Relaxed structures: Re(0001) on Ca-ended CaSnO3(010) (orthorhombic perovskite structure)

The metal film is strained to fit the substrate, and the learned potential PET-MAD placed it. DFT then relaxed the substrate's upper half and the film's two nearest planes, with the rest of the film rigid.

The substrate's slab alone (24 Ca, 72 O and 24 Sn atoms), relaxed in r2SCAN+rVV10:
120
Lattice="5.4976 0 0 0 17.0109 0 0 0 34.3159" pbc="T T F"
O 1.73 1.109 5.5
O 1.015 3.944 5.5
O 1.73 6.779 5.5
O 1.015 9.614 5.5
O 1.73 12.449 5.5
O 1.015 15.284 5.5
Sn 0.097 0.029 5.933
Sn 2.649 2.864 5.933
Sn 0.097 5.699 5.933
Sn 2.649 8.534 5.933
Sn 0.097 11.37 5.933
Sn 2.649 14.205 5.933
O 4.324 1.606 6.255
O 3.92 4.441 6.255
O 4.324 7.276 6.255
O 3.92 10.112 6.255
O 4.324 12.947 6.255
O 3.92 15.782 6.255
Ca 2.863 0.289 7.794
Ca 5.381 3.124 7.794
Ca 2.863 5.959 7.794
Ca 5.381 8.794 7.794
Ca 2.863 11.629 7.794
Ca 5.381 14.465 7.794
O 2.163 2.62 7.878
O 0.584 5.455 7.878
O 2.163 8.29 7.878
O 0.584 11.125 7.878
O 2.163 13.961 7.878
O 0.584 16.796 7.878
O 4.397 1.672 9.361
O 3.848 4.507 9.361
O 4.397 7.342 9.361
O 3.848 10.178 9.361
O 4.397 13.013 9.361
O 3.848 15.848 9.361
Sn 2.748 2.826 9.84
Sn 5.497 5.661 9.84
Sn 2.748 8.496 9.84
Sn 5.497 11.331 9.84
Sn 2.748 14.166 9.84
Sn 5.497 17.002 9.84
O 1.653 1.143 10.271
O 1.094 3.978 10.271
O 1.653 6.813 10.271
O 1.094 9.649 10.271
O 1.653 12.484 10.271
O 1.094 15.319 10.271
O 4.925 0.218 11.799
Ca 0.078 2.528 11.799
O 3.321 3.053 11.799
Ca 2.671 5.364 11.799
O 4.925 5.888 11.799
Ca 0.078 8.199 11.799
O 3.321 8.723 11.799
Ca 2.671 11.034 11.799
O 4.925 11.559 11.799
Ca 0.078 13.869 11.799
O 3.321 14.394 11.799
Ca 2.671 16.704 11.799
O 1.665 1.136 13.341
O 1.083 3.971 13.341
O 1.665 6.806 13.341
O 1.083 9.641 13.341
O 1.665 12.476 13.341
O 1.083 15.311 13.341
Sn 0 -0.001 13.77
Sn 2.748 2.834 13.77
Sn 0 5.669 13.77
Sn 2.748 8.504 13.77
Sn 0 11.339 13.77
Sn 2.748 14.175 13.77
O 4.414 1.696 14.192
O 3.832 4.531 14.192
O 4.414 7.366 14.192
O 3.832 10.201 14.192
O 4.414 13.036 14.192
O 3.832 15.872 14.192
Ca 2.823 0.309 15.729
O 2.182 2.611 15.737
Ca 5.423 3.144 15.729
O 0.566 5.447 15.737
Ca 2.823 5.979 15.729
O 2.182 8.282 15.737
Ca 5.423 8.814 15.729
O 0.566 11.117 15.737
Ca 2.823 11.649 15.729
O 2.182 13.952 15.737
Ca 5.423 14.485 15.729
O 0.566 16.787 15.737
O 4.45 1.726 17.289
O 3.796 4.561 17.289
O 4.45 7.396 17.289
O 3.796 10.232 17.289
O 4.45 13.067 17.289
O 3.796 15.902 17.289
Sn 2.732 2.818 17.718
Sn 0.016 5.653 17.718
Sn 2.732 8.488 17.718
Sn 0.016 11.323 17.718
Sn 2.732 14.159 17.718
Sn 0.016 16.994 17.718
O 1.716 1.08 18.106
O 1.033 3.916 18.106
O 1.716 6.751 18.106
O 1.033 9.586 18.106
O 1.716 12.421 18.106
O 1.033 15.256 18.106
Ca 5.373 2.473 19.487
Ca 2.873 5.308 19.487
Ca 5.373 8.143 19.487
Ca 2.873 10.979 19.487
Ca 5.373 13.814 19.487
Ca 2.873 16.649 19.487
O 5.021 0.227 19.669
O 3.225 3.062 19.669
O 5.021 5.897 19.669
O 3.225 8.732 19.669
O 5.021 11.568 19.669
O 3.225 14.403 19.669

The strained film alone (56 Re atoms), relaxed in r2SCAN+rVV10:
56
Lattice="5.4976 0 0 0 17.0109 0 0 0 34.3159" pbc="T T F"
Re 2.606 2.146 21.875
Re 5.354 2.146 21.875
Re 1.428 4.577 21.875
Re 4.176 4.577 21.875
Re 0.249 7.007 21.875
Re 2.998 7.007 21.875
Re 1.82 9.437 21.875
Re 4.569 9.437 21.875
Re 0.642 11.867 21.875
Re 3.391 11.867 21.875
Re 2.213 14.297 21.875
Re 4.962 14.297 21.875
Re 1.035 16.727 21.875
Re 3.784 16.727 21.875
Re 1.182 1.337 23.952
Re 3.931 1.337 23.952
Re 0.004 3.767 23.952
Re 2.753 3.767 23.952
Re 1.575 6.197 23.952
Re 4.324 6.197 23.952
Re 0.397 8.628 23.952
Re 3.146 8.628 23.952
Re 1.968 11.058 23.952
Re 4.716 11.058 23.952
Re 0.79 13.488 23.952
Re 3.538 13.488 23.952
Re 2.36 15.918 23.952
Re 5.109 15.918 23.952
Re 2.572 2.178 26.224
Re 5.32 2.178 26.224
Re 1.393 4.608 26.224
Re 4.142 4.608 26.224
Re 0.215 7.038 26.224
Re 2.964 7.038 26.224
Re 1.786 9.468 26.224
Re 4.535 9.468 26.224
Re 0.608 11.899 26.224
Re 3.357 11.899 26.224
Re 2.179 14.329 26.224
Re 4.928 14.329 26.224
Re 1.001 16.759 26.224
Re 3.75 16.759 26.224
Re 1.132 1.368 28.449
Re 3.88 1.368 28.449
Re 2.702 3.798 28.449
Re 5.451 3.798 28.449
Re 1.524 6.228 28.449
Re 4.273 6.228 28.449
Re 0.346 8.658 28.449
Re 3.095 8.658 28.449
Re 1.917 11.089 28.449
Re 4.666 11.089 28.449
Re 0.739 13.519 28.449
Re 3.488 13.519 28.449
Re 2.31 15.949 28.449
Re 5.059 15.949 28.449
